Relaxed structures from a DFT study of these cases:
- N on O's site with added F near the interface of amorphous Al2O3 on amorphous InGaZnO4
- N on O's site near the interface of amorphous Al2O3 on amorphous InGaZnO4

They can include metastable forms and reference structures, such as a clean host or a free molecule. Learned potentials proposed many of the starting structures, and made any amorphous part.

A periodic cell (Al52Ga20In20NO157Zn20, charge +4, net moment 1 μB), relaxed in r2SCAN:
270
Lattice="11 0 0 0 11 0 0 0 25.6374" pbc="T T T"
O 7.535 9.486 0.245
Ga 8.291 3.755 0.288
O 0.25 9.925 0.253
In 2.587 3.943 0.514
Zn 6.932 0.267 0.688
Zn 3.536 0.517 0.678
O 5.666 7.2 0.661
In 9.383 9.091 1.016
Ga 5.693 5.316 1.055
O 8.982 5.298 1.146
In 3.56 7.509 1.115
O 5.83 3.255 1.158
In 10.944 6.144 1.152
O 1.378 7.724 1.167
O 3.841 5.373 1.404
O 9.102 2.638 1.561
Zn 10.993 2.92 1.632
O 3.145 2.172 1.725
O 3.288 9.877 1.72
O 0.445 0.993 1.754
Zn 1.419 9.646 1.833
O 0.949 4.48 2.219
O 5.771 0.29 2.397
O 8.746 10.63 2.425
Ga 5.607 2.131 2.52
O 9.632 7.555 2.528
O 6.402 5.608 2.86
Zn 8.421 5.889 2.93
Ga 10.316 0.352 3.022
O 4.301 7.747 3.131
Zn 8.718 2.938 3.383
Ga 2.791 2.04 3.506
O 0.336 9.762 3.484
In 4.258 9.932 3.56
O 7.033 2.191 3.744
O 1.048 6.75 3.788
O 4.532 2.769 3.924
Zn 4.946 4.767 3.887
Ga 1.382 4.915 3.981
Ga 10.699 8.001 3.962
In 7.361 10.973 4.07
O 9.402 4.456 4.344
Zn 2.871 7.173 4.302
In 6.047 7.391 4.289
O 9.999 1.504 4.421
O 2.933 0.469 4.486
O 1.603 3.032 4.468
O 3.207 5.238 4.621
O 5.995 9.469 4.595
O 7.976 6.947 4.925
Zn 1.504 10.114 4.994
O 2.967 8.887 5.181
Ga 5.847 2.524 5.388
Zn 10.78 3.22 5.395
O 6.191 4.356 5.501
O 8.717 10.073 5.465
O 10.684 8.191 5.777
O 6.779 1.037 5.902
In 8.241 5.08 5.936
O 0.841 4.9 5.968
O 5.146 6.911 6.172
In 2.762 3.974 6.336
In 9.818 0.556 6.379
Zn 2.922 0.875 6.596
O 4.319 2.369 6.568
In 8.679 8.278 6.57
Zn 0.309 6.572 6.692
O 0.832 10.771 6.696
In 3.901 8.326 6.96
O 9.915 2.587 7.054
Zn 5.696 5.386 7.286
O 9.39 6.351 7.34
O 1.878 2.406 7.404
O 4.246 10.454 7.402
In 6.456 10.813 7.48
O 1.772 7.692 7.604
O 7.468 4.401 7.796
O 7.056 8.846 7.844
Ga 0.849 9.316 7.828
O 3.993 4.555 7.996
O 8.513 0.415 8.081
In 8.156 2.53 8.446
Ga 4.454 2.549 8.467
O 6.137 1.702 8.601
O 10.161 9.092 8.594
In 0.399 2.951 8.721
Zn 8.643 5.488 8.97
O 4.155 8.297 9.095
O 5.885 6.064 9.328
O 1.986 9.771 9.316
Ga 3.933 10.248 9.288
O 3.503 1.16 9.501
O 9.607 3.832 9.579
Zn 2.271 7.671 9.581
In 6.296 8.076 9.642
O 10.934 1.208 9.763
Ga 4.358 5.166 9.761
In 9.374 10.91 9.916
O 8.406 7.074 10.137
Ga 10.042 7.953 10.072
Zn 1.6 0.431 10.156
O 4.656 3.398 10.219
O 1.874 3.732 10.165
O 5.663 10.183 10.19
O 0.545 6.943 10.3
Zn 6.193 1.185 10.498
O 8.111 1.535 10.536
O 3.233 6.239 10.848
Ga 3.19 2.57 11.064
O 9.841 9.395 11.277
In 1.096 5.251 11.358
In 9.284 2.904 11.571
O 2.132 1.259 11.783
Zn 7.836 6.394 11.906
Ga 4.12 7.502 11.937
O 3.402 9.266 11.872
O 5.955 7.7 11.982
O 5.148 1.219 12.1
Zn 5.012 10.324 12.243
O 10.849 3.953 12.321
O 8.079 4.573 12.268
O 3.615 3.675 12.712
O 10.049 1.259 12.847
N 4.973 3.729 13.014
Ga 0.9 1.232 13.119
Ga 9.846 8.98 13.083
O 8.348 7.821 13.172
O 5.347 4.922 13.323
O 0.58 8.188 13.331
Ga 2.251 9.154 13.358
Ga 5.804 2.054 13.564
O 1.191 5.512 13.627
O 3.327 7.267 13.551
Zn 3.22 5.317 13.741
Ga 6.658 8.313 13.737
O 7.553 2.46 13.878
O 6.169 10.095 13.897
Al 8.011 4.192 13.974
O 1.418 10.703 13.979
Al 0.208 4.043 14.101
O 1.17 2.597 14.254
Al 0.711 6.942 14.609
O 9.522 9.97 14.565
In 9.207 1.115 14.795
O 9.555 3.921 14.775
O 7.455 5.596 14.914
O 3.112 9.238 15.06
O 5.21 1.446 15.227
O 5.719 7.583 15.209
O 10.181 7.177 15.43
O 4.039 5.751 15.54
Al 3.638 7.561 15.471
Al 6.089 10.9 15.531
Al 5.803 5.715 15.737
Al 1.954 10.422 15.738
O 1.938 6.837 15.815
O 3.057 3.47 15.862
O 0.677 4.316 16.042
Al 8.627 6.475 16.009
Al 9.852 8.942 15.992
O 7.714 0.333 16.111
Al 1.412 2.54 16.065
O 2.257 1.027 16.294
O 10.538 1.922 16.312
Al 2.408 5.092 16.267
O 8.207 8.232 16.312
Al 4.559 2.733 16.382
O 0.464 9.608 16.39
O 5.816 4.035 16.499
Al 9.826 3.583 16.663
O 5.503 9.74 16.713
Al 6.528 8.226 16.918
O 8.906 5.125 17.116
O 8.088 2.775 17.176
O 6.643 6.364 17.288
O 3.941 7.704 17.349
Al 7.269 4.292 17.54
O 2.713 10.157 17.639
Al 7.859 1.12 17.727
O 4.306 1.945 17.909
Al 4.209 9.355 17.879
O 2.493 5.239 17.99
O 1.505 2.604 18.051
Al 0.952 9.569 18.125
Al 2.615 1.072 18.155
Al 2.739 6.915 18.439
O 10.283 3.498 18.487
O 6.463 0.504 18.62
O 1.36 7.949 18.621
O 10.178 9.085 18.596
O 9.318 0.786 18.678
Al 10.87 1.795 18.709
Al 1.122 4.308 18.741
O 6.72 8.493 18.679
O 0.877 0.222 18.826
O 0.065 5.737 18.887
Al 7.171 6.764 19.12
Al 9.411 5.035 19.236
O 7.431 4.719 19.258
O 8.903 6.819 19.313
Al 10.661 7.428 19.309
Al 5.119 1.506 19.474
O 4.545 9.352 19.646
Al 9.459 10.305 19.66
Al 6.372 9.956 19.811
O 3.344 0.884 19.866
O 3.455 6.753 20.027
O 5.936 6.377 20.332
O 1.845 4.253 20.412
O 0.436 1.928 20.462
O 5.983 2.799 20.451
O 7.978 10.189 20.515
Al 0.964 0.203 20.738
Al 6.131 4.616 20.789
Al 4.846 7.756 20.794
O 5.566 0.352 20.881
O 2.051 9.769 20.85
O 9.751 4.701 20.953
O 0.085 7.464 21.031
Al 3.749 10.473 20.967
Al 2.936 5.478 21.126
O 10.425 10.397 21.09
Al 1.277 2.99 21.532
O 6.211 8.772 21.456
O 4.372 4.568 21.655
Al 6.592 1.661 21.825
Al 0.045 5.778 21.846
Al 1.651 8.181 21.791
O 3.606 8.29 22.035
Al 7.589 9.624 22.149
O 1.813 6.298 22.21
O 8.255 2.349 22.264
O 7.173 4.859 22.295
Al 8.856 4.195 22.407
O 0.988 0.493 22.545
O 2.68 2.46 22.53
O 0.413 3.985 22.665
O 3.865 10.952 22.769
Al 4.134 3.368 22.933
Al 10.595 10.255 22.883
O 6.987 0.111 23.022
O 9.058 9.089 23.006
O 5.596 2.389 23.14
O 9.762 5.93 23.112
Al 2.463 0.854 23.325
O 0.765 8.881 23.29
O 5.016 6.466 23.599
Al 6.571 5.778 23.696
Al 4.127 7.933 23.66
Al 9.267 7.465 23.764
Al 5.345 10.85 23.755
Al 8.686 1.715 23.879
O 9.996 0.544 24.208
O 9.311 3.537 24.232
O 7.568 7.181 24.206
O 5.344 9.146 24.262
Al 0.095 3.945 24.357
O 4.055 3.489 24.705
O 2.826 8.075 24.817
O 2.14 0.522 24.985
Al 5.706 2.649 25.019
Al 1.037 8.407 25.019
O 6.701 4.637 25.098
O 7.484 1.961 25.19
O 1.004 5.153 25.243
O 10.264 7.661 25.235
Al 6.532 8.23 25.202
O 5.187 0.817 25.262
O 0.62 2.593 25.366
Al 0.435 0.758 25.503

A periodic cell (Al52Ga20In20NO157Zn20, charge +2, net moment 1 μB), relaxed in r2SCAN:
270
Lattice="11 0 0 0 11 0 0 0 25.6374" pbc="T T T"
O 7.578 9.476 0.234
Ga 8.301 3.735 0.32
O 0.275 9.907 0.257
In 2.583 3.929 0.508
Zn 6.946 0.246 0.674
Zn 3.556 0.511 0.667
O 5.706 7.183 0.667
Ga 5.701 5.294 1.075
O 8.988 5.299 1.113
In 3.58 7.496 1.081
O 1.394 7.705 1.146
In 9.411 9.072 1.058
O 5.86 3.211 1.188
In 10.96 6.126 1.159
O 3.848 5.366 1.346
O 3.109 2.17 1.65
O 9.082 2.627 1.61
Zn 10.98 2.879 1.635
O 3.344 9.805 1.62
O 0.428 0.96 1.76
Zn 1.468 9.625 1.843
O 0.943 4.444 2.181
O 5.833 0.255 2.367
O 9.642 7.526 2.54
O 8.802 10.579 2.485
Ga 5.782 2.088 2.572
O 6.405 5.536 2.868
Zn 8.468 5.788 2.958
Ga 10.375 0.289 3.09
O 4.312 7.683 3.092
Ga 2.84 1.98 3.434
Zn 8.833 2.844 3.495
O 0.4 9.708 3.502
In 4.288 9.861 3.498
O 1.042 6.684 3.713
O 7.142 2.068 3.84
O 4.588 2.657 3.907
Zn 4.977 4.67 3.938
Ga 1.328 4.845 3.967
Ga 10.735 7.96 3.969
In 7.381 10.891 4.126
O 2.938 0.347 4.235
Zn 2.867 7.089 4.222
O 9.397 4.495 4.256
In 6.06 7.294 4.263
O 1.655 2.981 4.379
O 10.106 1.434 4.511
O 6.032 9.358 4.498
O 3.207 5.167 4.579
O 7.955 6.84 4.982
Zn 1.596 10.147 5.019
O 2.939 8.784 5.121
Ga 5.735 2.396 5.481
O 6.18 4.206 5.511
O 8.749 10.033 5.508
Zn 0.096 2.923 5.622
O 10.668 8.1 5.779
O 0.836 4.866 5.901
O 6.6 0.876 5.961
In 8.329 4.939 5.952
O 5.109 6.789 6.117
In 2.77 3.977 6.335
In 9.778 0.506 6.496
O 4.163 2.326 6.631
In 8.672 8.181 6.56
Zn 0.289 6.498 6.725
O 0.86 10.717 6.734
In 3.872 8.22 6.889
Zn 2.734 0.871 7.022
O 9.704 2.61 7.038
O 1.498 2.48 7.167
Zn 5.716 5.312 7.24
O 4.177 10.317 7.274
O 9.406 6.253 7.394
O 1.738 7.622 7.63
In 6.374 10.717 7.619
O 7.426 4.385 7.769
O 7.053 8.72 7.783
Ga 0.846 9.259 7.885
O 4.006 4.521 8.021
O 8.414 0.385 8.142
In 8.022 2.506 8.513
Ga 4.37 2.568 8.578
O 10.147 9.075 8.615
O 6.037 1.782 8.71
In 0.157 3.014 8.72
Zn 8.509 5.481 9.028
O 4.177 8.206 9.008
O 3.308 1.04 9.068
Ga 3.883 10.126 9.157
O 5.977 5.97 9.361
O 1.975 9.688 9.384
O 10.953 1.09 9.49
Zn 2.251 7.535 9.589
In 6.303 8.014 9.608
O 9.357 3.763 9.686
Ga 4.38 5.199 9.769
O 5.696 10.199 9.81
O 1.494 4.006 9.944
In 9.371 10.915 9.969
Zn 1.65 0.492 10.07
Ga 10.038 7.985 10.13
O 8.398 7.112 10.173
O 4.299 3.417 10.345
O 0.499 6.951 10.412
Zn 6.117 1.01 10.547
O 8.024 1.424 10.598
O 3.35 6.355 10.765
Ga 2.647 3.121 11.171
O 9.871 9.43 11.328
In 0.703 5.247 11.571
O 2.071 1.453 11.657
In 9.026 2.809 11.752
Ga 4.174 7.523 11.933
O 3.425 9.278 11.931
Zn 8.013 6.535 12.023
O 6.008 7.753 12.003
O 5.141 1.166 12.155
O 10.824 3.5 12.349
O 8.281 4.738 12.381
O 2.342 4.316 12.507
Zn 4.718 10.441 12.705
O 10.016 0.958 12.83
Ga 0.852 1.265 13.019
O 8.405 8.006 13.239
Ga 9.861 9.227 13.191
Ga 2.2 9.08 13.352
Ga 5.804 2.16 13.507
N 5.113 3.948 13.456
O 3.381 7.128 13.509
O 0.522 8.283 13.466
O 7.624 2.454 13.626
O 0.176 5.648 13.648
Zn 3.543 5.101 13.667
Ga 6.69 8.374 13.759
O 6.097 4.721 13.95
O 1.605 10.779 13.865
O 6.165 10.132 13.993
Al 0.067 3.952 14.135
Al 7.957 4.267 14.053
O 0.969 2.448 14.373
Al 0.506 6.968 14.703
In 9.293 1.195 14.846
O 9.579 10.055 14.782
O 9.444 3.61 14.906
O 3.15 9.195 15.01
O 7.753 5.741 15.069
O 5.279 1.507 15.214
O 5.771 7.584 15.207
Al 3.654 7.49 15.389
O 4.128 5.727 15.535
Al 5.934 5.703 15.635
O 1.952 6.738 15.635
Al 2.038 10.472 15.633
Al 6.143 10.976 15.586
O 3.079 3.453 15.808
O 10.258 7.321 15.857
O 0.675 4.278 16.038
O 7.742 0.463 16.145
Al 1.434 2.521 16.107
Al 2.437 5.075 16.189
O 2.352 1.035 16.288
Al 8.683 6.607 16.287
Al 9.9 9.067 16.28
Al 4.615 2.782 16.362
O 8.195 8.372 16.421
O 0.609 9.695 16.367
O 10.597 1.874 16.57
O 5.88 4.067 16.552
O 5.533 9.776 16.726
Al 9.84 3.558 16.756
Al 6.521 8.242 16.914
O 8.119 2.822 17.327
O 8.987 5.126 17.254
O 6.738 6.386 17.311
O 3.937 7.709 17.307
Al 7.293 4.351 17.599
O 2.821 10.207 17.679
Al 7.884 1.156 17.784
O 4.38 1.988 17.898
O 2.502 5.248 17.924
Al 4.266 9.337 17.887
Al 2.707 1.096 18.141
O 1.602 2.611 18.058
Al 1.096 9.619 18.069
Al 2.763 6.907 18.407
O 10.191 9.124 18.415
O 10.378 3.52 18.549
O 6.489 0.503 18.644
Al 10.914 1.776 18.616
O 1.401 7.984 18.586
O 9.334 0.786 18.72
Al 1.163 4.305 18.727
O 6.66 8.489 18.701
O 0.919 0.217 18.822
O 0.133 5.767 18.915
Al 7.188 6.786 19.148
Al 9.463 5.071 19.209
Al 10.715 7.46 19.25
O 7.443 4.784 19.317
O 8.943 6.884 19.256
Al 5.165 1.537 19.472
Al 9.492 10.282 19.621
O 4.553 9.365 19.672
Al 6.384 9.965 19.823
O 3.403 0.929 19.86
O 3.476 6.745 19.998
O 0.465 1.918 20.431
O 1.887 4.243 20.398
O 5.958 6.408 20.379
O 6.024 2.819 20.458
O 8.017 10.122 20.49
Al 0.975 0.207 20.716
Al 6.165 4.639 20.811
Al 4.852 7.776 20.792
O 5.604 0.373 20.89
O 9.749 4.759 20.937
O 2.095 9.794 20.852
O 0.108 7.519 20.985
Al 3.779 10.52 20.951
Al 2.956 5.479 21.112
O 10.462 10.345 21.051
Al 1.283 2.986 21.509
O 6.205 8.799 21.482
O 4.389 4.572 21.66
Al 6.622 1.678 21.833
Al 0.041 5.819 21.804
Al 1.673 8.197 21.782
O 3.606 8.246 22.038
Al 7.612 9.62 22.145
O 1.802 6.295 22.17
O 8.29 2.349 22.26
O 7.204 4.856 22.318
Al 8.9 4.205 22.407
O 0.99 0.488 22.527
O 2.684 2.463 22.528
O 0.377 3.957 22.638
O 3.88 10.954 22.759
Al 4.148 3.363 22.935
Al 10.611 10.243 22.865
O 7.013 0.108 23.015
O 9.077 9.08 22.995
O 5.62 2.395 23.138
O 9.789 5.952 23.096
Al 2.464 0.849 23.315
O 0.779 8.875 23.282
O 5.035 6.447 23.615
Al 6.588 5.759 23.723
Al 4.149 7.914 23.659
Al 5.365 10.836 23.742
Al 9.28 7.467 23.777
Al 8.714 1.719 23.881
O 10.008 0.526 24.194
O 9.315 3.543 24.235
O 7.586 7.168 24.209
Al 0.103 3.924 24.346
O 5.364 9.133 24.263
O 4.07 3.471 24.703
O 2.831 8.049 24.786
O 2.145 0.508 24.971
Al 5.721 2.64 25.033
Al 1.048 8.395 25.019
O 6.698 4.606 25.113
O 5.206 0.805 25.24
O 7.507 1.946 25.188
O 1.012 5.136 25.218
O 10.277 7.658 25.237
Al 6.558 8.222 25.212
O 0.598 2.565 25.356
Al 0.444 0.733 25.512

A periodic cell (Al52Ga20In20NO157Zn20, charge +1), relaxed in r2SCAN:
270
Lattice="11 0 0 0 11 0 0 0 25.6374" pbc="T T T"
O 7.573 9.468 0.237
Ga 8.299 3.722 0.32
O 0.271 9.9 0.26
In 2.577 3.921 0.508
Zn 6.927 0.236 0.658
Zn 3.55 0.506 0.66
O 5.713 7.183 0.689
Ga 5.698 5.288 1.079
O 8.987 5.285 1.119
In 3.579 7.488 1.081
O 1.39 7.698 1.148
In 9.407 9.064 1.06
O 5.847 3.198 1.188
In 10.957 6.118 1.168
O 3.844 5.361 1.337
O 3.101 2.163 1.648
O 9.077 2.614 1.612
Zn 10.977 2.866 1.641
O 3.349 9.795 1.609
O 0.426 0.947 1.761
Zn 1.472 9.622 1.841
O 0.939 4.43 2.188
O 5.837 0.246 2.361
O 9.649 7.514 2.541
O 8.813 10.56 2.496
Ga 5.795 2.078 2.575
O 6.405 5.516 2.871
Zn 8.47 5.774 2.967
Ga 10.386 0.271 3.099
O 4.314 7.669 3.09
Ga 2.847 1.97 3.434
Zn 8.848 2.826 3.502
O 0.414 9.694 3.506
In 4.297 9.847 3.488
O 1.054 6.67 3.712
O 7.153 2.052 3.841
O 4.596 2.638 3.91
Zn 4.988 4.651 3.954
Ga 1.333 4.829 3.974
Ga 10.748 7.946 3.966
In 7.394 10.877 4.132
O 2.941 0.328 4.21
Zn 2.879 7.072 4.232
O 9.405 4.481 4.255
In 6.066 7.279 4.261
O 1.659 2.964 4.383
O 10.115 1.419 4.516
O 6.044 9.342 4.479
O 3.213 5.147 4.579
O 7.962 6.821 4.977
Zn 1.612 10.137 5.026
O 2.955 8.775 5.116
Ga 5.742 2.375 5.49
O 6.19 4.186 5.517
O 8.763 10.022 5.513
Zn 0.116 2.902 5.641
O 10.675 8.082 5.772
O 0.848 4.856 5.906
O 6.601 0.849 5.957
In 8.344 4.922 5.957
O 5.104 6.77 6.103
In 2.783 3.969 6.35
In 9.796 0.49 6.512
O 4.175 2.311 6.637
In 8.687 8.166 6.564
Zn 0.31 6.493 6.736
O 0.875 10.703 6.737
In 3.888 8.22 6.887
O 9.721 2.595 7.042
Zn 2.742 0.857 7.061
O 1.514 2.47 7.177
Zn 5.73 5.311 7.251
O 4.184 10.317 7.285
O 9.424 6.236 7.388
O 1.751 7.622 7.629
In 6.396 10.695 7.628
O 7.442 4.369 7.77
O 7.052 8.687 7.765
Ga 0.858 9.254 7.905
O 4.019 4.511 8.019
O 8.434 0.366 8.151
In 8.045 2.494 8.527
Ga 4.404 2.551 8.58
O 10.155 9.056 8.613
O 6.064 1.752 8.706
In 0.181 3.01 8.745
Zn 8.534 5.466 9.028
O 4.195 8.2 8.986
O 3.335 1.029 9.09
Ga 3.91 10.111 9.181
O 5.98 5.956 9.338
O 1.993 9.684 9.393
O 10.993 1.06 9.457
Zn 2.277 7.558 9.604
In 6.301 7.993 9.612
O 9.38 3.756 9.678
Ga 4.386 5.188 9.776
O 5.743 10.171 9.794
O 1.532 4.015 9.938
In 9.398 10.924 9.991
Zn 1.676 0.476 10.107
Ga 10.034 7.973 10.139
O 8.395 7.095 10.165
O 4.349 3.397 10.329
O 0.517 6.968 10.411
Zn 6.157 0.987 10.557
O 8.058 1.44 10.59
O 3.362 6.364 10.743
Ga 2.687 3.113 11.141
O 9.859 9.42 11.327
In 0.819 5.307 11.611
O 2.08 1.476 11.665
In 9.05 2.823 11.776
O 3.494 9.248 11.9
Zn 7.937 6.472 11.998
Ga 4.153 7.42 12.038
O 5.998 7.621 12.07
O 5.223 1.045 12.174
O 10.827 3.609 12.334
O 2.515 4.393 12.412
O 8.18 4.678 12.376
Zn 4.823 10.312 12.743
O 10.057 1.02 12.804
Ga 0.887 1.261 13.05
O 8.43 7.928 13.209
Ga 9.857 9.163 13.188
Ga 2.262 9.035 13.362
O 3.192 7.243 13.544
O 0.523 8.303 13.48
Ga 5.851 1.965 13.602
O 7.667 2.365 13.647
O 0.29 5.666 13.686
Ga 6.737 8.234 13.833
O 1.627 10.762 13.848
Zn 3.444 4.412 13.973
O 6.258 10.004 14.03
Al -0.001 3.994 14.135
Al 7.842 4.25 14.064
O 6.023 4.597 14.081
N 5.064 3.504 14.189
O 0.977 2.525 14.344
Al 0.52 7.011 14.735
O 9.549 10.057 14.735
In 9.252 1.194 14.813
O 9.392 3.664 14.896
O 7.718 5.791 15.031
O 3.163 9.22 15.074
O 5.709 7.52 15.244
O 5.239 1.234 15.273
Al 3.605 7.47 15.389
O 4.032 5.705 15.518
Al 5.864 5.638 15.606
Al 2.019 10.475 15.624
Al 6.197 10.834 15.633
O 2.968 3.469 15.846
O 1.895 6.802 15.772
O 10.213 7.345 15.834
Al 1.356 2.537 16.113
Al 4.674 2.814 16.142
O 0.597 4.298 16.085
O 7.781 0.413 16.176
Al 2.362 5.115 16.242
O 2.274 1.051 16.261
Al 8.645 6.613 16.266
Al 9.848 9.087 16.254
O 8.136 8.384 16.383
O 0.565 9.714 16.354
O 10.553 1.893 16.537
Al 9.809 3.587 16.75
O 5.842 4.123 16.675
O 5.535 9.705 16.788
Al 6.487 8.181 16.969
O 8.093 2.853 17.316
O 8.976 5.156 17.265
O 3.92 7.693 17.341
O 6.77 6.391 17.366
Al 7.277 4.394 17.634
O 2.784 10.243 17.677
Al 7.879 1.184 17.771
O 4.387 2.035 17.783
Al 4.208 9.335 17.879
O 2.474 5.246 17.971
Al 2.757 1.16 18.057
O 1.563 2.601 18.07
Al 1.055 9.64 18.053
Al 2.723 6.916 18.418
O 10.145 9.123 18.407
O 6.482 0.523 18.625
Al 10.898 1.781 18.638
O 10.353 3.525 18.561
O 1.378 8.018 18.61
O 9.307 0.823 18.741
Al 1.135 4.302 18.746
O 6.688 8.488 18.749
O 0.836 0.193 18.855
O 0.124 5.779 18.939
Al 9.455 5.08 19.229
Al 7.202 6.798 19.192
O 8.948 6.89 19.329
Al 10.701 7.476 19.268
Al 5.161 1.587 19.381
O 7.464 4.795 19.361
Al 9.485 10.304 19.612
O 4.542 9.382 19.662
O 3.421 0.972 19.788
Al 6.378 9.989 19.8
O 3.453 6.761 20.006
O 6.005 2.841 20.434
O 1.873 4.244 20.414
O 5.943 6.417 20.399
O 0.451 1.92 20.452
O 8.005 10.153 20.49
Al 0.946 0.201 20.719
Al 6.158 4.65 20.812
Al 4.837 7.799 20.781
O 5.589 0.402 20.863
O 2.114 9.83 20.874
Al 3.789 10.588 20.907
O 9.761 4.749 20.955
O 0.117 7.529 21.002
Al 2.945 5.487 21.116
O 10.441 10.331 21.063
Al 1.276 2.987 21.519
O 6.184 8.82 21.494
O 4.378 4.582 21.673
Al 6.598 1.691 21.8
Al 0.042 5.821 21.813
Al 1.683 8.206 21.787
O 3.595 8.219 22.051
Al 7.604 9.63 22.132
O 1.796 6.289 22.189
O 8.272 2.35 22.25
O 7.197 4.857 22.326
Al 8.891 4.199 22.408
O 0.964 0.486 22.54
O 2.681 2.446 22.523
O 0.382 3.951 22.658
O 3.88 10.96 22.741
Al 4.137 3.359 22.93
Al 10.596 10.235 22.87
O 7.009 0.117 23.012
O 9.059 9.075 22.999
O 5.615 2.402 23.129
O 9.786 5.949 23.105
Al 2.454 0.831 23.306
O 0.774 8.876 23.289
Al 6.585 5.751 23.733
O 5.032 6.44 23.666
Al 4.144 7.906 23.665
Al 5.36 10.829 23.726
Al 9.272 7.464 23.779
Al 8.683 1.698 23.866
O 9.985 0.516 24.201
O 9.302 3.531 24.235
O 7.582 7.159 24.22
O 5.355 9.13 24.27
Al 0.09 3.914 24.354
O 4.06 3.462 24.7
O 2.825 8.047 24.792
O 2.138 0.5 24.967
Al 5.711 2.634 25.028
Al 1.042 8.389 25.021
O 6.695 4.597 25.122
O 5.195 0.799 25.227
O 7.494 1.939 25.187
O 1.002 5.125 25.229
O 10.271 7.653 25.241
Al 6.55 8.215 25.214
O 0.587 2.554 25.362
Al 0.434 0.724 25.509
